Relaxed surfaces of Cu7Al (Fm-3m)

Miller indices refer to the conventional cell with roughly a = 7.3 Å. A slab's termination, or an adsorbate's site, needn't be the most stable one. Unless it was free, the lattice is the bulk crystal's, which may come from another functional.

A (111) slab with H2O added as an adsorbate (Al9Cu63H2O), relaxed in r2SCAN with the first 36 atoms held:
75
Lattice="0 8.8451 0 -7.66 4.4225 0 0 0 24.564" pbc="T T F"
Cu -2.553 1.474 5.874
Cu 0 1.478 5.858
Cu -6.38 3.683 5.858
Cu -3.834 3.683 5.858
Cu -1.273 3.683 5.858
Cu -5.107 5.897 5.874
Cu -2.553 5.901 5.858
Cu 0 5.897 5.874
Cu -6.387 8.106 5.858
Cu -3.826 8.106 5.858
Cu -1.28 8.106 5.858
Cu -5.107 10.323 5.858
Al 0 0 7.897
Cu -3.831 2.212 7.919
Cu -1.275 2.212 7.919
Cu -5.107 4.421 7.919
Al -2.553 4.423 7.897
Cu 0 4.421 7.919
Cu -6.385 6.635 7.919
Cu -3.829 6.635 7.919
Cu -1.278 6.635 7.919
Al -5.107 8.845 7.897
Cu -2.553 8.843 7.919
Cu -6.382 11.057 7.919
Cu -1.277 0.737 9.99
Cu -5.107 2.948 9.99
Cu -2.553 2.948 9.99
Cu 0 2.948 9.99
Cu -6.383 5.16 9.99
Cu -3.83 5.16 9.99
Cu -1.277 5.16 9.99
Cu -5.107 7.371 9.99
Cu -2.553 7.371 9.99
Cu 0 7.371 9.99
Cu -6.383 9.582 9.99
Cu -3.83 9.582 9.99
Al -2.557 1.478 12.077
Cu 0 1.473 12.066
Cu -6.382 3.685 12.086
Cu -3.831 3.686 12.081
Cu -1.276 3.687 12.068
Al -5.106 5.893 12.078
Cu -2.552 5.898 12.068
Cu -6.383 8.107 12.069
Cu -3.831 8.109 12.065
Cu -1.276 8.109 12.069
Al -7.656 10.322 12.079
Cu -5.107 10.322 12.086
Cu -0.006 0.005 14.134
Cu -1.264 2.21 14.141
Cu -2.546 4.428 14.126
Cu -0.004 4.415 14.149
Cu -6.387 6.641 14.148
Cu -3.825 6.647 14.143
Cu -1.286 6.636 14.149
Cu -5.107 8.837 14.13
Cu -2.549 8.839 14.144
Cu -3.841 2.221 14.173
Cu -5.105 4.411 14.173
Cu -6.375 11.062 14.176
Cu -1.28 0.741 16.206
Cu -2.541 2.955 16.168
Cu -6.386 5.161 16.185
Cu -3.821 5.167 16.172
Cu -1.277 5.161 16.204
Cu -5.106 7.37 16.208
Cu -0.005 7.378 16.186
Cu -6.378 9.578 16.186
Cu -3.832 9.577 16.177
Al -7.658 7.371 16.345
Al -2.555 7.374 16.348
Al -5.115 11.793 16.502
O -4.914 2.992 18.549
H -4.535 3.854 18.783
H -4.249 11.172 18.788

A (111) slab with H2O added as an adsorbate (Al9Cu63H2O), relaxed in r2SCAN with the first 36 atoms held:
75
Lattice="0 8.8451 0 -7.66 4.4225 0 0 0 24.564" pbc="T T F"
Al -5.107 2.948 5.718
Al 0 2.948 5.718
Al -2.553 7.371 5.718
Cu -1.276 0.737 5.859
Cu -2.553 2.949 5.859
Cu -6.384 5.159 5.859
Cu -3.829 5.159 5.859
Cu -1.277 5.159 5.859
Cu -5.107 7.372 5.859
Cu 0 7.372 5.859
Cu -6.383 9.582 5.859
Cu -3.831 9.582 5.859
Cu 0 0 7.921
Cu -3.835 2.214 7.907
Cu -1.271 2.214 7.907
Cu -5.107 4.416 7.907
Cu -2.553 4.423 7.921
Cu 0 4.416 7.907
Cu -6.389 6.637 7.907
Cu -3.825 6.637 7.907
Cu -1.282 6.637 7.907
Cu -5.107 8.845 7.921
Cu -2.553 8.839 7.907
Cu -6.378 11.059 7.907
Al -2.553 1.474 9.99
Cu 0 1.474 9.99
Cu -6.383 3.685 9.99
Cu -3.83 3.685 9.99
Cu -1.277 3.685 9.99
Al -5.107 5.897 9.99
Cu -2.553 5.897 9.99
Al 0 5.897 9.99
Cu -6.383 8.108 9.99
Cu -3.83 8.108 9.99
Cu -1.277 8.108 9.99
Cu -5.107 10.319 9.99
Cu -1.273 0.737 12.069
Cu -5.103 2.95 12.08
Cu 0 2.948 12.067
Cu -2.555 2.953 12.084
Cu -6.377 5.155 12.079
Cu -3.826 5.155 12.084
Cu -1.284 5.155 12.081
Cu -5.104 7.374 12.068
Cu -2.553 7.371 12.067
Cu 0.001 7.372 12.068
Cu -6.382 9.581 12.068
Cu -3.831 9.589 12.08
Cu -1.273 2.21 14.137
Cu -6.387 6.638 14.13
Cu -3.828 6.637 14.136
Cu -1.275 6.634 14.134
Cu -7.658 8.845 14.134
Cu -2.551 8.838 14.131
Cu -6.386 11.054 14.131
Al -0.003 0.002 14.16
Cu -3.832 2.221 14.171
Cu -5.099 4.415 14.17
Al -2.567 4.414 14.208
Al -5.106 8.84 14.16
Cu -1.24 3.678 16.198
Cu -7.648 5.898 16.211
Cu -5.113 5.923 16.168
Cu -2.541 5.931 16.197
Cu -6.382 8.107 16.213
Cu -3.822 8.116 16.212
Cu -1.275 8.108 16.213
Cu -7.658 10.319 16.189
Cu -5.119 10.306 16.186
Cu -2.533 10.299 16.169
Cu -6.4 12.525 16.186
Cu -3.825 3.687 16.298
O -3.943 3.626 18.503
H -4.082 2.695 18.725
H -4.774 4.067 18.724

A (111) slab with NH3 added as an adsorbate (Al9Cu63H3N), relaxed in r2SCAN with the first 36 atoms held:
76
Lattice="0 8.8451 0 -7.66 4.4225 0 0 0 24.564" pbc="T T F"
Cu -2.553 1.474 5.874
Cu 0 1.478 5.858
Cu -6.38 3.683 5.858
Cu -3.834 3.683 5.858
Cu -1.273 3.683 5.858
Cu -5.107 5.897 5.874
Cu -2.553 5.901 5.858
Cu 0 5.897 5.874
Cu -6.387 8.106 5.858
Cu -3.826 8.106 5.858
Cu -1.28 8.106 5.858
Cu -5.107 10.323 5.858
Al 0 0 7.897
Cu -3.831 2.212 7.919
Cu -1.275 2.212 7.919
Cu -5.107 4.421 7.919
Al -2.553 4.423 7.897
Cu 0 4.421 7.919
Cu -6.385 6.635 7.919
Cu -3.829 6.635 7.919
Cu -1.278 6.635 7.919
Al -5.107 8.845 7.897
Cu -2.553 8.843 7.919
Cu -6.382 11.057 7.919
Cu -1.277 0.737 9.99
Cu -5.107 2.948 9.99
Cu -2.553 2.948 9.99
Cu 0 2.948 9.99
Cu -6.383 5.16 9.99
Cu -3.83 5.16 9.99
Cu -1.277 5.16 9.99
Cu -5.107 7.371 9.99
Cu -2.553 7.371 9.99
Cu 0 7.371 9.99
Cu -6.383 9.582 9.99
Cu -3.83 9.582 9.99
Al -2.558 1.477 12.078
Cu 0 1.474 12.065
Cu -6.381 3.684 12.086
Cu -3.832 3.684 12.086
Cu -1.277 3.686 12.065
Al -5.107 5.891 12.078
Cu -2.553 5.897 12.065
Cu -6.383 8.108 12.065
Cu -3.831 8.108 12.065
Cu -1.277 8.108 12.065
Al -7.655 10.322 12.078
Cu -5.107 10.322 12.086
Cu -0.008 0.005 14.125
Cu -1.264 2.209 14.141
Cu -2.545 4.427 14.125
Cu -0.008 4.413 14.141
Cu -6.388 6.645 14.141
Cu -3.826 6.646 14.141
Cu -1.289 6.632 14.141
Cu -5.107 8.835 14.125
Cu -2.545 8.835 14.141
Cu -3.841 2.217 14.178
Cu -5.107 4.41 14.178
Cu -6.373 11.062 14.178
Cu -1.277 0.737 16.206
Cu -2.541 2.954 16.17
Cu -6.394 5.166 16.171
Cu -3.819 5.166 16.17
Cu -1.275 5.16 16.206
Cu -5.107 7.369 16.206
Cu -0.01 7.377 16.171
Cu -6.384 9.569 16.17
Cu -3.829 9.569 16.17
Al 0 2.948 16.346
Al -2.553 7.371 16.346
Al -5.106 2.948 16.515
N -5.107 2.948 18.595
H -4.28 3.424 18.949
H -5.106 10.84 18.949
H -5.931 3.424 18.953

A (111) slab with NH3 added as an adsorbate (Al9Cu63H3N), relaxed in r2SCAN with the first 36 atoms held:
76
Lattice="0 8.8451 0 -7.66 4.4225 0 0 0 24.564" pbc="T T F"
Al -5.107 2.948 5.718
Al 0 2.948 5.718
Al -2.553 7.371 5.718
Cu -1.276 0.737 5.859
Cu -2.553 2.949 5.859
Cu -6.384 5.159 5.859
Cu -3.829 5.159 5.859
Cu -1.277 5.159 5.859
Cu -5.107 7.372 5.859
Cu 0 7.372 5.859
Cu -6.383 9.582 5.859
Cu -3.831 9.582 5.859
Cu 0 0 7.921
Cu -3.835 2.214 7.907
Cu -1.271 2.214 7.907
Cu -5.107 4.416 7.907
Cu -2.553 4.423 7.921
Cu 0 4.416 7.907
Cu -6.389 6.637 7.907
Cu -3.825 6.637 7.907
Cu -1.282 6.637 7.907
Cu -5.107 8.845 7.921
Cu -2.553 8.839 7.907
Cu -6.378 11.059 7.907
Al -2.553 1.474 9.99
Cu 0 1.474 9.99
Cu -6.383 3.685 9.99
Cu -3.83 3.685 9.99
Cu -1.277 3.685 9.99
Al -5.107 5.897 9.99
Cu -2.553 5.897 9.99
Al 0 5.897 9.99
Cu -6.383 8.108 9.99
Cu -3.83 8.108 9.99
Cu -1.277 8.108 9.99
Cu -5.107 10.319 9.99
Cu -5.106 2.95 12.064
Cu 0 2.948 12.064
Cu -2.556 2.953 12.068
Cu -6.388 5.161 12.068
Cu -3.83 5.172 12.083
Cu -1.28 5.161 12.066
Cu -5.105 7.377 12.083
Cu -2.558 7.374 12.084
Cu -0.003 7.374 12.066
Cu -6.374 9.577 12.08
Cu -3.834 9.578 12.083
Cu -1.287 9.577 12.083
Cu -3.832 2.215 14.131
Cu -1.271 2.218 14.127
Cu -5.108 4.416 14.127
Cu -0.003 4.426 14.126
Cu -6.386 6.636 14.131
Cu -1.273 6.633 14.133
Cu -6.387 11.059 14.126
Al -7.656 4.427 14.16
Al -2.554 4.418 14.16
Cu -3.828 6.65 14.184
Al -5.087 8.835 14.212
Cu -2.565 8.837 14.183
Cu -2.545 1.516 16.162
Cu -0.013 1.48 16.211
Cu -6.384 3.687 16.215
Cu -3.84 3.696 16.212
Cu -1.277 3.688 16.215
Cu -5.137 5.873 16.163
Cu -2.534 5.879 16.184
Cu -6.431 8.102 16.186
Cu -1.25 8.102 16.183
Cu -7.656 10.318 16.191
Cu -5.124 10.367 16.185
Cu -3.826 8.108 16.344
N -3.811 8.113 18.426
H -3.806 7.167 18.794
H -4.639 8.584 18.776
H -2.995 8.598 18.785
